Relaxed structures: Co(0001) on BaO(110) (rock salt structure)

The metal film is strained to fit the substrate, and the learned potential PET-MAD placed it. DFT then relaxed the substrate's upper half and the film's two nearest planes, with the rest of the film rigid.

The substrate's slab alone (20 Ba and 20 O atoms), relaxed in r2SCAN+rVV10:
40
Lattice="3.9016 5.5177 0 -11.7049 5.5177 0 0 0 26.7558" pbc="T T F"
Ba -5.854 2.82 5.5
Ba -1.952 2.82 5.5
Ba 1.949 2.82 5.5
Ba -5.854 8.338 5.5
O -9.755 5.201 5.7
O -5.854 5.201 5.7
O -1.952 5.201 5.7
O 1.949 5.201 5.7
O -3.903 2.745 7.235
O -0.002 2.745 7.235
O -7.805 8.262 7.235
O -3.903 8.262 7.235
Ba -0.001 0.008 7.325
Ba -7.805 5.526 7.325
Ba -3.903 5.526 7.325
Ba -0.001 5.526 7.325
Ba -5.852 2.759 9.32
Ba -1.951 2.759 9.32
Ba 1.951 2.759 9.32
O -9.754 5.518 9.32
O -5.852 5.518 9.32
O -1.951 5.518 9.32
O 1.951 5.518 9.32
Ba -5.852 8.277 9.32
Ba -7.794 5.519 11.314
Ba -3.915 5.528 11.308
Ba 0.019 5.532 11.315
Ba 3.891 5.521 11.318
O -0.02 2.746 11.403
O -3.886 2.751 11.408
O -7.792 8.255 11.395
O -3.906 8.26 11.401
O 1.944 5.141 12.946
O -9.756 5.209 12.936
O -5.847 5.175 12.929
O -1.948 5.249 12.942
Ba -5.849 2.794 13.139
Ba 1.95 2.768 13.138
Ba -1.947 2.879 13.146
Ba -5.853 8.345 13.138

The substrate's slab alone (20 Ba and 20 O atoms), relaxed in r2SCAN+rVV10:
40
Lattice="3.9016 5.5177 0 -11.7049 5.5177 0 0 0 26.7558" pbc="T T F"
Ba -5.854 2.82 5.5
Ba -1.952 2.82 5.5
Ba 1.949 2.82 5.5
Ba -5.854 8.338 5.5
O -9.755 5.201 5.7
O -5.854 5.201 5.7
O -1.952 5.201 5.7
O 1.949 5.201 5.7
O -3.903 2.745 7.235
O -0.002 2.745 7.235
O -7.805 8.262 7.235
O -3.903 8.262 7.235
Ba -0.001 0.008 7.325
Ba -7.805 5.526 7.325
Ba -3.903 5.526 7.325
Ba -0.001 5.526 7.325
Ba -5.852 2.759 9.32
Ba -1.951 2.759 9.32
Ba 1.951 2.759 9.32
O -9.754 5.518 9.32
O -5.852 5.518 9.32
O -1.951 5.518 9.32
O 1.951 5.518 9.32
Ba -5.852 8.277 9.32
Ba -0.001 0.009 11.316
Ba -7.805 5.527 11.316
Ba -3.903 5.527 11.316
Ba -0.001 5.527 11.316
O -3.903 2.746 11.406
O -0.002 2.746 11.406
O -7.805 8.263 11.406
O -3.903 8.263 11.406
O -9.756 5.2 12.94
O -5.854 5.2 12.94
O -1.953 5.2 12.94
O 1.949 5.2 12.94
Ba -5.854 2.821 13.139
Ba -1.953 2.821 13.139
Ba 1.949 2.821 13.139
Ba -5.854 8.339 13.139

The strained film alone (64 Co atoms), relaxed in r2SCAN+rVV10:
64
Lattice="3.9016 5.5177 0 -11.7049 5.5177 0 0 0 26.7558" pbc="T T F"
Co -0.11 1.26 15.498
Co -4.255 2.295 15.498
Co -1.817 2.984 15.498
Co 0.622 3.674 15.498
Co -5.962 4.019 15.498
Co 3.06 4.364 15.498
Co -3.524 4.709 15.498
Co -10.108 5.053 15.498
Co -1.085 5.398 15.498
Co -7.669 5.743 15.498
Co 1.353 6.088 15.498
Co -5.231 6.433 15.498
Co -2.792 7.123 15.498
Co -9.376 7.467 15.498
Co -6.938 8.157 15.498
Co -4.499 8.847 15.498
Co -2.844 1.99 17.41
Co -0.405 2.679 17.41
Co 2.033 3.369 17.41
Co -4.551 3.714 17.41
Co -2.112 4.404 17.41
Co -8.696 4.748 17.41
Co 0.326 5.093 17.41
Co -6.258 5.438 17.41
Co 2.765 5.783 17.41
Co -3.819 6.128 17.41
Co -10.403 6.473 17.41
Co -1.381 6.818 17.41
Co -7.965 7.162 17.41
Co -5.526 7.852 17.41
Co -3.088 8.542 17.41
Co -7.233 9.576 17.41
Co -0.112 1.258 19.436
Co -4.257 2.293 19.436
Co -1.819 2.983 19.436
Co 0.62 3.672 19.436
Co -5.964 4.017 19.436
Co 3.058 4.362 19.436
Co -3.526 4.707 19.436
Co -10.11 5.052 19.436
Co -1.087 5.397 19.436
Co -7.671 5.741 19.436
Co 1.351 6.086 19.436
Co -5.233 6.431 19.436
Co -2.794 7.121 19.436
Co -9.378 7.466 19.436
Co -6.94 8.155 19.436
Co -4.501 8.845 19.436
Co -2.875 1.948 21.44
Co -0.437 2.638 21.44
Co 2.002 3.327 21.44
Co -4.582 3.672 21.44
Co -2.144 4.362 21.44
Co -8.728 4.707 21.44
Co 0.295 5.052 21.44
Co -6.289 5.397 21.44
Co 2.733 5.741 21.44
Co -3.851 6.086 21.44
Co -10.435 6.431 21.44
Co -1.412 6.776 21.44
Co -7.996 7.121 21.44
Co -5.558 7.811 21.44
Co -3.119 8.5 21.44
Co -7.265 9.535 21.44
